Relaxed structures from a DFT study of interstitial H near the interface of amorphous Al2O3 on amorphous InGaZn4O7

They can include metastable forms and reference structures, such as a clean host or a free molecule. Learned potentials proposed many of the starting structures, and made any amorphous part.

A periodic cell (Al52Ga11HIn11O155Zn44, charge -1), relaxed in r2SCAN:
274
Lattice="11 0 0 0 11 0 0 0 25.5228" pbc="T T T"
O 2.169 0.316 0.018
Zn 3.562 4.399 0.042
Al 3.608 1.352 0.058
Zn 0.543 1.329 0.181
O 5.506 3.881 0.18
O 8.551 7.761 0.17
Al 10.671 4.588 0.354
Zn 2.251 6.951 0.352
Zn 10.51 7.916 0.414
Zn 5.077 8.626 0.374
Ga 6.636 0.503 0.511
O 7.005 9.736 0.571
In 7.549 5.826 0.664
O 3.195 8.83 0.786
Zn 8.615 2.303 1.42
O 2.988 5.603 1.447
O 6.002 7.206 1.443
O 3.952 1.864 1.718
O 10.426 1.557 1.834
O 6.871 1.363 2.123
O 7.76 3.982 2.07
O 10.849 4.476 2.147
O 0.864 7.606 2.1
In 7.75 8.462 2.112
In 5.699 3.193 2.278
Zn 4.455 6.519 2.393
Zn 1.35 5.711 2.587
O 8.686 6.606 2.575
Zn 2.358 8.889 2.624
Zn 10.732 10.898 2.801
O 9.543 9.372 2.951
Ga 3.051 0.946 3.067
O 1.678 10.669 3.057
Zn 0.337 2.776 3.163
O 4.866 4.875 3.332
Zn 10.477 7.683 3.534
In 8.95 4.817 3.64
O 3.794 7.911 3.631
O 6.954 9.586 3.65
O 2.161 2.428 3.817
O 4.407 10.982 3.839
Zn 6.312 0.623 3.857
O 5.502 2.514 4.386
Zn 5.276 8.943 4.448
O 1.955 5.458 4.453
Ga 8.652 10.018 4.598
O 10.209 3.358 4.71
In 3.432 3.837 4.682
O 10.293 0.162 4.796
Zn 5.745 5.74 4.839
O 0.918 8.361 4.864
O 9.962 6.29 5.045
Zn 2.605 7.301 5.083
Zn 1.02 10.306 5.234
O 7.572 5.008 5.279
O 7.68 0.441 5.356
O 6.357 7.375 5.572
Zn 4.311 0.504 5.722
In 0.388 4.811 5.759
O 8.928 8.631 5.78
Zn 9.456 1.574 5.917
Ga 8.133 6.857 5.914
O 4.66 4.652 6.107
O 2.456 0.224 6.19
In 6.471 3.228 6.183
O 5.108 9.754 6.21
In 10.747 7.929 6.619
O 1.859 3.573 6.663
O 3.279 7.729 6.835
Zn 6.677 10.798 6.924
O 5.419 1.455 7.043
Zn 1.559 1.643 7.035
O 8.228 2.466 7.144
Zn 5.372 8.157 7.26
O 0.6 6.149 7.436
Zn 2.818 9.588 7.434
O 0.771 9.501 7.452
O 10.74 1.484 7.593
O 8.772 6.899 7.729
Zn 4.716 5.115 7.989
O 6.286 4.038 8.21
Zn 2.377 6.775 8.221
O 6.797 9.618 8.445
Zn 9.745 2.865 8.548
Ga 2.016 3.824 8.53
O 5.628 6.758 8.541
Zn 4.274 1.168 8.59
Zn 0.08 10.845 8.65
Zn 7.033 2.349 8.793
O 2.598 2.104 8.887
Zn 7.338 5.623 8.858
O 3.88 10.284 8.919
Zn 10.287 5.709 8.966
O 3.15 5.12 9.127
In 8.39 8.505 9.177
O 8.829 4.467 9.339
O 0.438 3.995 9.429
O 9.553 10.146 9.7
O 2.378 7.734 9.832
O 5.733 1.388 9.934
O 8.6 2.041 10.069
Zn 5.741 10.226 10.097
O 10.452 7.153 10.241
O 1.201 10.968 10.26
O 7.564 7.064 10.427
Zn 5.558 7.267 10.406
In 2.88 9.598 10.697
Ga 8.6 0.378 10.835
In 2.178 1.694 10.993
Ga 1.103 7.257 11.042
Ga 8.461 3.676 11.115
Zn 3.501 5.112 11.237
O 4.804 8.834 11.247
O 6.635 3.914 11.327
Ga 5.446 2.48 11.384
Zn 0.456 4.382 11.403
Zn 10.823 9.982 11.432
O 7.225 10.352 11.366
O 3.74 3.188 11.48
O 3.544 0.312 11.79
O 9.649 4.935 11.837
Zn 9.009 6.947 11.753
O 1.742 5.769 12.024
O 4.978 6.14 11.956
O 1.232 8.799 12.028
O 9.819 0.432 12.193
O 0.76 2.645 12.185
O 9.451 8.655 12.64
Zn 6.504 5.292 12.78
O 8.464 2.629 12.861
Zn 4.804 7.854 13.001
O 5.668 1.635 13.117
Zn 7.806 9.603 13.057
Ga 10.198 1.99 13.164
Al 4.168 0.53 13.399
O 8.038 6.228 13.593
Zn 0.057 8.582 13.714
Zn 9.72 5.297 13.8
O 3.061 7.536 13.866
Al 2.051 6.08 14.04
Ga 7.144 2.413 14.123
Zn 4.334 3.264 14.068
O 6.407 8.332 14.123
O 3.216 1.658 14.249
Zn 1.58 2.646 14.188
O 2.743 4.426 14.224
O 0.273 6.651 14.202
O 6.218 4.072 14.341
O 4.301 9.986 14.305
O 10.52 3.704 14.383
O 0.164 1.24 14.481
O 7.252 10.668 14.619
O 1.326 9.703 14.716
Al 2.908 8.944 14.912
Al 7.654 7.315 14.969
Al 5.84 9.774 15.274
Al 0.365 10.939 15.578
O 7.844 1.899 15.759
O 9.183 7.777 15.757
Al 8.197 0.178 16.006
O 4.383 5.683 16.009
O 1.864 6.036 15.991
Al 0.188 6.743 16.047
O 9.729 10.335 16.002
O 4.584 3.233 16.134
Al 10.744 3.747 16.11
Al 2.983 4.426 16.143
Al 5.947 4.794 16.064
O 6.868 6.408 16.241
O 1.497 3.256 16.253
O 5.316 0.158 16.561
O 10.132 5.393 16.559
O 3.295 8.458 16.558
O 6.482 8.944 16.723
O 0.513 8.339 16.843
O 0.957 0.516 17.049
O 7.441 4.181 16.99
Al 4.823 1.785 17.105
Al 9.796 8.829 17.085
O 9.875 2.824 17.268
Al 3.494 6.495 17.379
Al 1.604 1.999 17.537
Al 7.957 2.532 17.541
Al 8.575 5.449 17.571
O 7.724 0.146 17.743
Al 6.4 7.483 17.811
Al 2.001 8.71 17.765
O 3.074 4.725 17.928
O 3.279 1.552 17.952
Al 6.109 10.296 17.995
O 6.139 2.372 18.193
H 9.869 7.438 18.206
O 4.986 6.588 18.429
O 2.405 7.23 18.586
O 7.649 6.551 18.651
O 9.543 9.639 18.677
O 1.09 2.952 18.934
O 2.227 10.043 18.852
Al 10.194 3.111 19.119
O 9.182 4.612 19.097
O 5.951 8.854 19.074
O 8.753 1.984 19.16
O 5.087 0.172 19.341
Al 8.959 0.225 19.278
Al 3.319 0.361 19.269
Al 2.501 4.194 19.485
Al 5.713 3.088 19.726
Al 9.974 8.334 19.805
O 3.915 3.091 20.122
O 6.415 4.669 20.09
O 1.13 5.318 20.053
Al 5.183 5.939 20.062
O 0.698 8.405 20.139
Al 8.143 5.591 20.187
O 10.684 0.348 20.3
Al 1.986 7.001 20.301
Al 1.113 10.15 20.412
O 9.321 6.919 20.508
O 3.565 5.574 20.633
Al 5.015 8.651 20.566
O 7.74 10.844 20.555
O 2.424 0.423 20.798
Al 6.093 0.353 20.883
O 10.52 3.09 20.969
O 3.289 8.337 20.974
O 5.893 2.076 21.169
O 5.831 7.167 21.187
Al 0.554 4.427 21.43
O 9.502 9.148 21.566
Al 10.736 1.491 21.69
O 5.274 9.988 21.666
Al 4.252 2.63 21.859
O 2.155 3.787 22.059
O 8.303 5.549 22.067
O 1.809 6.64 22.135
Al 9.019 7.346 22.17
Al 8.432 10.47 22.182
O 0.947 10.055 22.36
O 9.227 1.14 22.53
Al 3.268 5.345 22.5
Al 2.333 0.314 22.576
Al 2.948 8.074 22.741
O 3.943 1.15 22.788
O 4.691 4.082 22.835
O 6.826 0.313 23.003
O 1.059 1.62 22.963
O 10.767 4.843 22.983
O 7.611 7.936 23.015
Al 5.957 7.218 23.078
O 4.189 6.837 23.161
O 10.413 7.501 23.297
Al 10.61 9.306 23.342
O 7.537 3.372 23.427
Al 8.936 4.593 23.352
Al 5.058 10.566 23.393
O 3.243 9.849 23.5
Al 7.888 1.647 23.553
Al 0.796 6.367 23.662
Al 1.633 3.275 23.781
O 8.966 9.941 23.863
Al 6.026 4.216 24.008
O 2.271 5.104 24.105
O 5.736 8.872 24.1
O 6.493 5.886 24.237
O 1.921 7.868 24.229
Al 7.693 8.899 24.541
O 3 2.74 24.781
Al 2.108 9.571 25.016
O 5.037 0.418 25.097
O 0.377 3.167 25.113
O 9.059 4.741 25.141
O 0.284 9.553 25.08
O 8.022 1.463 25.284
O 0.334 6.154 25.442

A periodic cell (Al52Ga11HIn11O155Zn44, charge +1), relaxed in HSE06:
274
Lattice="11 0 0 0 11 0 0 0 25.5228" pbc="T T T"
O 2.192 0.324 0.004
Al 3.637 1.347 0.059
Zn 3.602 4.402 0.05
Zn 0.575 1.354 0.194
O 5.556 3.919 0.168
O 8.565 7.755 0.167
Al 10.7 4.599 0.324
Zn 2.242 6.977 0.355
Zn 10.523 7.912 0.415
Zn 5.098 8.637 0.374
Ga 6.659 0.5 0.499
O 7.002 9.727 0.576
In 7.584 5.819 0.658
O 3.207 8.838 0.767
Zn 8.635 2.302 1.413
O 3.009 5.622 1.423
O 6.029 7.197 1.416
O 3.984 1.872 1.707
O 10.447 1.563 1.831
O 6.891 1.367 2.102
O 7.789 3.991 2.062
O 10.877 4.493 2.11
O 0.876 7.607 2.072
In 7.755 8.452 2.113
In 5.741 3.201 2.272
Zn 4.477 6.527 2.377
Zn 1.374 5.709 2.567
O 8.695 6.603 2.559
Zn 2.368 8.902 2.615
Zn 10.727 10.908 2.81
O 9.541 9.368 2.956
O 1.694 10.692 3.048
Ga 3.071 0.966 3.054
Zn 0.349 2.813 3.153
O 4.894 4.881 3.311
Zn 10.492 7.691 3.51
In 8.952 4.835 3.641
O 3.806 7.914 3.62
O 6.966 9.567 3.652
O 4.428 0.01 3.828
Zn 6.342 0.633 3.841
O 2.194 2.458 3.795
O 5.554 2.531 4.372
O 1.958 5.47 4.446
Zn 5.274 8.965 4.444
In 3.447 3.879 4.623
Ga 8.656 9.993 4.608
O 10.225 3.414 4.689
O 10.286 0.155 4.798
Zn 5.769 5.734 4.843
O 0.95 8.382 4.826
O 9.97 6.321 5.043
Zn 2.629 7.306 5.081
Zn 1.045 10.335 5.197
O 7.59 5.023 5.284
O 7.678 0.407 5.364
O 6.366 7.379 5.581
Zn 4.306 0.54 5.694
In 0.388 4.854 5.753
O 8.939 8.63 5.822
Zn 9.426 1.547 5.928
Ga 8.14 6.859 5.935
O 4.646 4.646 6.081
O 2.449 0.281 6.175
In 6.461 3.232 6.179
O 5.021 9.742 6.218
In 10.785 7.955 6.559
O 1.81 3.622 6.688
O 3.258 7.696 6.863
Zn 6.627 10.776 6.9
O 5.411 1.454 7.036
Zn 1.536 1.698 7.005
O 8.204 2.468 7.142
Zn 5.372 8.117 7.238
Zn 2.888 9.612 7.342
O 0.816 9.489 7.418
O 0.536 6.191 7.46
O 10.725 1.493 7.586
O 8.702 6.869 7.768
Zn 4.668 5.118 7.967
O 6.233 4.025 8.194
Zn 2.307 6.833 8.273
O 6.786 9.59 8.415
Zn 9.707 2.874 8.535
Ga 1.966 3.865 8.537
Zn 4.242 1.203 8.566
O 5.594 6.739 8.558
Zn 0.067 10.825 8.558
Zn 6.994 2.353 8.79
Zn 7.292 5.605 8.834
O 2.583 2.159 8.908
O 3.872 10.303 8.901
Zn 10.204 5.75 8.997
O 3.106 5.158 9.137
In 8.344 8.478 9.176
O 0.389 4.038 9.424
O 8.771 4.449 9.366
O 9.565 10.105 9.664
O 5.696 1.368 9.934
O 2.21 7.773 9.91
Zn 5.694 10.2 10.024
O 8.587 2.003 10.07
O 1.234 10.987 10.179
O 10.306 7.135 10.396
Zn 5.527 7.247 10.419
O 7.511 7.091 10.464
In 2.872 9.603 10.63
Ga 8.574 0.321 10.755
In 2.176 1.708 10.981
Ga 8.423 3.63 11.111
Ga 0.978 7.261 11.137
Zn 3.439 5.104 11.223
O 4.741 8.821 11.227
O 6.603 3.833 11.341
Zn 10.922 10.13 11.309
O 7.216 10.271 11.262
Ga 5.401 2.425 11.395
Zn 0.409 4.34 11.39
O 3.709 3.174 11.522
O 3.435 0.268 11.823
Zn 8.858 6.891 11.846
O 9.614 4.844 11.858
O 4.912 6.12 11.96
O 0.664 2.563 12.133
O 1.666 5.758 12.059
O 0.964 8.796 12.132
O 9.694 0.255 12.221
Zn 6.399 5.202 12.762
O 8.438 2.536 12.889
Zn 4.717 7.839 12.988
Zn 7.64 9.73 13.023
O 5.602 1.561 13.118
Ga 10.148 1.861 13.114
Al 4.064 0.517 13.421
O 8.969 8.352 13.396
O 7.963 6.042 13.572
Zn 9.692 5.178 13.787
Zn 10.87 8.568 13.761
O 2.975 7.545 13.862
Al 1.996 6.071 14.03
Ga 7.091 2.329 14.126
Zn 4.258 3.238 14.05
O 6.29 8.388 14.087
O 3.12 1.67 14.236
Zn 1.487 2.679 14.187
O 2.695 4.433 14.239
O 6.15 3.979 14.318
O 0.213 6.631 14.276
O 0.15 1.16 14.416
O 10.541 3.656 14.45
O 4.176 10.003 14.378
O 7.154 10.732 14.645
Al 7.735 7.444 14.676
O 1.184 9.578 14.885
Al 2.818 8.911 14.953
Al 5.754 9.784 15.273
Al 0.317 10.95 15.592
O 7.841 1.919 15.8
Al 8.105 0.196 16.037
Al 5.917 4.805 15.978
O 4.371 5.693 16
O 1.878 6.03 16.022
O 6.868 6.436 16.008
O 9.651 10.32 15.964
O 4.548 3.242 16.133
Al 2.986 4.42 16.146
Al 0.243 6.684 16.098
O 8.997 7.605 16.093
Al 10.749 3.765 16.169
O 1.491 3.258 16.282
O 5.322 0.199 16.583
O 10.128 5.406 16.605
O 3.177 8.409 16.596
O 6.363 8.957 16.721
O 7.478 4.295 16.913
Al 8.364 5.88 16.938
Al 9.719 8.913 17.039
O 0.854 0.546 17.075
Al 4.841 1.822 17.117
O 0.333 8.174 17.109
O 9.882 2.863 17.336
Al 3.486 6.498 17.373
Al 1.623 1.986 17.531
Al 7.997 2.672 17.505
O 7.729 0.044 17.773
Al 6.378 7.551 17.818
O 3.288 1.535 17.939
O 3.078 4.735 17.931
Al 1.932 8.658 17.851
Al 6.074 10.303 18.004
O 6.189 2.439 18.154
O 5.021 6.584 18.404
O 7.777 6.609 18.46
O 2.417 7.193 18.635
O 9.468 9.471 18.689
O 2.239 10.052 18.842
O 1.135 2.923 18.945
O 8.724 1.985 19.147
O 5.958 8.861 19.09
Al 10.267 2.953 19.174
Al 8.908 0.195 19.258
Al 3.345 0.366 19.263
O 5.109 0.198 19.35
O 9.504 4.66 19.362
H 10.282 5.249 19.372
Al 2.534 4.187 19.485
Al 5.778 3.115 19.707
O 6.5 4.726 19.994
Al 5.189 5.939 20.043
O 3.982 3.128 20.092
O 1.113 5.282 20.083
Al 8.159 5.689 20.073
Al 10.006 8.578 20.086
O 10.664 0.271 20.231
O 0.732 8.434 20.156
Al 2.044 6.968 20.343
O 9.264 7.084 20.411
Al 1.185 10.175 20.405
O 3.571 5.583 20.617
Al 5.043 8.652 20.588
O 7.756 10.82 20.579
O 2.442 0.447 20.788
Al 6.116 0.376 20.91
O 10.623 2.927 20.993
O 3.317 8.342 20.983
O 5.942 2.111 21.145
O 5.862 7.154 21.162
Al 0.604 4.302 21.451
Al 10.803 1.339 21.741
O 9.531 9.218 21.668
O 5.303 9.993 21.668
Al 4.284 2.656 21.839
O 2.235 3.753 22.046
O 8.394 5.579 21.983
O 1.857 6.636 22.134
Al 9.023 7.312 22.167
Al 8.398 10.491 22.25
O 0.898 10.172 22.34
Al 3.304 5.338 22.509
Al 2.378 0.341 22.583
O 9.26 1.108 22.554
O 3.996 1.156 22.743
O 4.743 4.101 22.808
Al 2.997 8.066 22.752
O 10.798 4.82 22.947
O 6.837 0.351 22.979
O 1.12 1.627 22.993
O 7.633 7.96 22.986
O 4.233 6.83 23.147
Al 5.992 7.219 23.07
O 10.447 7.502 23.237
Al 8.961 4.617 23.317
O 7.578 3.397 23.382
Al 10.607 9.324 23.366
Al 5.074 10.574 23.39
Al 7.918 1.678 23.545
O 3.245 9.864 23.471
Al 0.825 6.361 23.636
Al 1.694 3.27 23.796
O 8.954 9.947 23.912
Al 6.067 4.23 23.997
O 2.301 5.094 24.083
O 5.755 8.871 24.085
O 6.569 5.89 24.191
O 1.947 7.878 24.203
Al 7.697 8.883 24.557
O 3.069 2.742 24.769
Al 2.125 9.58 25.005
O 5.057 0.412 25.081
O 0.432 3.183 25.109
O 9.09 4.754 25.105
O 0.306 9.543 25.063
O 8.016 1.488 25.266
O 0.354 6.164 25.399

A periodic cell (Al52Ga11HIn11O155Zn44, charge +1), relaxed in HSE06:
274
Lattice="11 0 0 0 11 0 0 0 25.5228" pbc="T T T"
Zn 0.623 1.41 0.167
O 5.54 3.9 0.165
O 8.589 7.739 0.185
Al 10.784 4.583 0.375
Zn 2.257 6.998 0.393
Zn 10.55 7.881 0.406
Zn 5.119 8.655 0.379
Ga 6.657 0.493 0.504
O 7.012 9.719 0.58
In 7.603 5.818 0.714
O 3.234 8.861 0.783
Zn 8.64 2.313 1.416
O 3.029 5.596 1.395
O 6.046 7.197 1.421
O 3.947 1.9 1.652
O 10.464 1.583 1.82
O 6.875 1.371 2.104
O 7.781 3.988 2.094
O 0.909 7.593 2.084
In 7.774 8.457 2.118
O 10.937 4.489 2.15
In 5.721 3.2 2.255
Zn 4.486 6.515 2.358
Zn 1.429 5.702 2.592
O 8.704 6.6 2.587
Zn 2.393 8.909 2.619
Zn 10.717 10.914 2.767
Ga 3.074 0.976 3.009
O 9.559 9.363 2.956
O 1.692 10.698 3.029
Zn 0.36 2.797 3.176
O 4.9 4.883 3.312
Zn 10.512 7.683 3.509
O 3.82 7.902 3.617
In 8.956 4.827 3.666
O 6.979 9.573 3.651
O 4.42 0.016 3.799
Zn 6.335 0.634 3.839
O 2.205 2.446 3.803
O 5.525 2.536 4.37
Zn 5.295 8.948 4.436
O 1.986 5.467 4.468
In 3.47 3.86 4.627
Ga 8.669 10.003 4.607
O 10.227 3.407 4.709
O 10.288 0.169 4.777
Zn 5.774 5.737 4.84
O 0.966 8.393 4.83
O 9.985 6.322 5.049
Zn 2.647 7.307 5.087
Zn 1.062 10.355 5.118
O 7.594 5.026 5.299
O 7.68 0.418 5.355
O 6.369 7.383 5.578
Zn 4.281 0.526 5.672
In 0.402 4.856 5.76
O 8.946 8.637 5.822
Zn 9.423 1.562 5.919
Ga 8.143 6.866 5.934
O 4.653 4.654 6.085
O 2.427 0.264 6.172
In 6.445 3.231 6.186
O 5.023 9.746 6.195
In 10.795 7.963 6.556
O 1.81 3.613 6.693
O 3.258 7.698 6.875
Zn 6.614 10.791 6.885
O 5.382 1.454 7.018
Zn 1.526 1.691 7.003
O 8.186 2.462 7.147
Zn 5.357 8.127 7.234
Zn 2.854 9.609 7.348
O 0.534 6.192 7.466
O 0.816 9.452 7.484
O 10.71 1.493 7.583
O 8.694 6.871 7.767
Zn 4.661 5.128 7.969
O 6.222 4.027 8.203
Zn 2.295 6.84 8.285
O 6.768 9.606 8.403
Zn 9.697 2.876 8.535
Ga 1.962 3.861 8.541
Zn 4.229 1.204 8.559
O 5.591 6.748 8.555
Zn 0.052 10.827 8.553
Zn 6.983 2.359 8.8
Zn 7.287 5.608 8.827
O 2.564 2.148 8.905
O 3.858 10.303 8.895
Zn 10.203 5.752 9.003
O 3.099 5.155 9.137
In 8.318 8.484 9.15
O 0.384 4.036 9.429
O 8.763 4.451 9.366
O 9.543 10.101 9.655
O 5.678 1.377 9.93
O 2.224 7.75 9.94
Zn 5.672 10.205 10.016
O 8.582 2.006 10.076
O 1.212 10.983 10.181
O 10.315 7.128 10.409
Zn 5.518 7.249 10.42
O 7.504 7.101 10.453
In 2.855 9.604 10.623
Ga 8.556 0.319 10.743
In 2.154 1.705 10.979
Ga 8.411 3.632 11.114
Zn 3.429 5.106 11.22
Ga 0.982 7.25 11.163
O 4.725 8.824 11.22
Zn 10.895 10.097 11.285
O 7.188 10.291 11.256
Ga 5.374 2.425 11.399
O 6.591 3.824 11.357
Zn 0.399 4.335 11.396
O 3.683 3.174 11.51
O 3.42 0.27 11.814
Zn 8.853 6.9 11.83
O 9.603 4.843 11.855
O 4.9 6.123 11.964
O 0.633 2.55 12.127
O 1.661 5.744 12.083
O 0.957 8.798 12.141
O 9.671 0.226 12.215
Zn 6.377 5.193 12.772
O 8.433 2.537 12.908
Zn 4.687 7.85 12.978
Zn 7.623 9.753 13.013
O 5.575 1.561 13.123
Ga 10.13 1.824 13.093
Al 4.029 0.526 13.418
O 8.951 8.365 13.372
O 7.95 6.047 13.554
Zn 9.682 5.187 13.777
Zn 10.851 8.596 13.768
O 2.967 7.543 13.893
Ga 7.069 2.321 14.13
Zn 4.224 3.233 14.1
Al 1.991 6.065 14.056
O 6.267 8.422 14.055
O 3.074 1.676 14.221
Zn 1.449 2.702 14.203
O 6.111 3.97 14.334
O 2.678 4.433 14.294
O 0.216 6.66 14.282
O 0.106 1.186 14.441
O 4.142 10.018 14.381
O 10.573 3.708 14.464
Al 7.7 7.468 14.627
O 7.134 10.75 14.645
O 1.165 9.607 14.904
Al 2.794 8.921 14.972
Al 5.721 9.811 15.259
Al 0.298 10.98 15.62
O 7.838 1.928 15.805
O 6.808 6.441 15.942
Al 8.088 0.205 16.039
Al 5.874 4.8 15.988
O 9.634 10.33 15.959
O 4.322 5.665 16.098
O 1.846 6.017 16.072
Al 0.232 6.702 16.09
O 8.936 7.638 16.052
O 4.508 3.234 16.181
Al 10.746 3.808 16.182
Al 2.944 4.396 16.236
O 1.464 3.254 16.335
O 5.3 0.218 16.59
O 10.096 5.448 16.591
O 3.133 8.419 16.616
O 6.271 8.948 16.699
Al 8.331 5.915 16.829
O 7.454 4.323 16.896
Al 9.675 8.921 17.026
O 0.793 0.589 17.117
O 0.288 8.179 17.107
Al 4.822 1.826 17.176
O 9.85 2.95 17.352
Al 7.982 2.701 17.488
Al 3.425 6.452 17.459
Al 1.588 2.01 17.611
Al 6.316 7.55 17.781
Al 1.887 8.668 17.848
O 7.709 10.984 17.761
O 3.255 1.525 17.978
Al 6.048 10.29 17.995
O 2.959 4.72 18.058
O 6.211 2.445 18.16
O 4.987 6.586 18.438
O 7.768 6.641 18.35
O 2.337 7.199 18.662
O 9.475 9.477 18.686
O 2.2 10.043 18.857
O 1.096 2.951 19.032
O 8.702 1.949 19.091
O 5.978 8.844 19.084
Al 8.89 0.182 19.247
Al 10.202 2.981 19.175
Al 3.339 0.332 19.276
H 0.512 5.479 19.315
O 5.107 0.182 19.351
O 9.528 4.655 19.545
Al 5.862 3.102 19.744
Al 2.561 4.09 19.707
Al 8.16 5.714 19.849
O 6.545 4.758 19.981
O 4.098 3.13 20.051
Al 5.178 5.914 20.061
Al 9.977 8.59 20.09
O 0.924 5.415 20.186
O 0.704 8.439 20.19
O 10.658 0.276 20.264
Al 2.09 7.09 20.398
O 9.12 7.138 20.404
Al 1.164 10.187 20.441
O 3.529 5.598 20.595
Al 5.098 8.639 20.598
O 7.772 10.81 20.593
O 2.453 0.432 20.795
Al 6.127 0.381 20.915
O 10.463 2.951 21.006
O 3.365 8.36 20.988
O 5.994 2.105 21.178
Al 10.444 4.694 21.189
O 5.878 7.121 21.174
Al 10.775 1.405 21.723
O 9.549 9.201 21.692
O 5.354 9.976 21.674
Al 4.217 2.707 21.865
O 2.542 3.637 21.94
O 8.824 5.443 21.987
O 1.902 6.683 22.132
Al 9.071 7.309 22.183
Al 8.423 10.491 22.266
O 0.952 10.121 22.368
Al 3.343 5.298 22.481
Al 2.391 0.347 22.587
O 9.277 1.087 22.592
O 4.031 1.133 22.734
O 4.864 4.14 22.789
Al 3.041 8.061 22.78
O 1.111 1.637 22.919
O 6.863 0.331 23.013
O 10.909 4.695 22.975
O 7.671 7.862 23.007
Al 6.011 7.184 23.095
O 4.266 6.804 23.156
O 10.507 7.464 23.22
O 7.65 3.397 23.442
Al 10.645 9.3 23.375
Al 5.091 10.583 23.385
Al 9.051 4.557 23.5
O 3.29 9.847 23.479
Al 7.933 1.662 23.566
Al 1.623 3.33 23.585
Al 0.896 6.316 23.62
O 8.971 9.898 23.916
Al 6.111 4.214 24.021
O 2.311 5.08 23.999
O 5.801 8.84 24.086
O 6.669 5.856 24.196
O 2 7.86 24.231
Al 7.712 8.848 24.562
O 3.012 2.743 24.662
Al 2.149 9.574 25
O 5.062 0.412 25.082
O 0.45 3.196 25.069
O 0.329 9.505 25.072
O 9.14 4.73 25.242
O 8.028 1.472 25.287
O 0.4 6.145 25.393
O 2.196 0.327 25.475
Al 3.627 1.381 25.504
Zn 3.554 4.365 25.511
